Relaxed surfaces of NRe4C2 (P63/mmc)

Miller indices refer to the conventional cell with roughly a = 2.8 Å, c = 21.3 Å. A slab's termination, or an adsorbate's site, needn't be the most stable one. Unless it was free, the lattice is the bulk crystal's, which may come from another functional.

A (0001) slab with N beyond the crystal's formula (C4N3Re8), relaxed in r2SCAN:
15
Lattice="2.8578 0 0 -1.4289 2.4749 0 0 0 35.5993" pbc="T T F"
N 1.429 0.825 7.512
Re 0 1.65 8.676
C 1.429 0.825 10.113
Re 0 1.65 11.481
Re 1.429 0.825 13.587
C 0 1.65 14.996
Re 1.429 0.825 16.367
N 0 1.65 17.8
Re 1.429 0.825 19.233
C 0 1.65 20.603
Re 1.429 0.825 22.013
Re 0 1.65 24.119
C 1.429 0.825 25.487
Re 0 1.65 26.923
N 1.429 0.825 28.088
